Relaxed crystal structures

InSb2Se3 (C2/m), relaxed in r2SCAN+rVV10:
{"group": "C2/m", "cell": {"a": 16.542, "b": 3.999, "c": 13.025, "beta": 127.41}, "sites": [["In", "4i", 0.8699, 0, 0.5674], ["Sb", "4i", 0.111, 0, 0.0925], ["Sb", "4i", 0.911, 0, 0.2551], ["Se", "4i", 0.6812, 0, 0.3416], ["Se", "4i", 0.3714, 0, 0.3509], ["Se", "4i", 0.6304, 0, 0.9737]]}
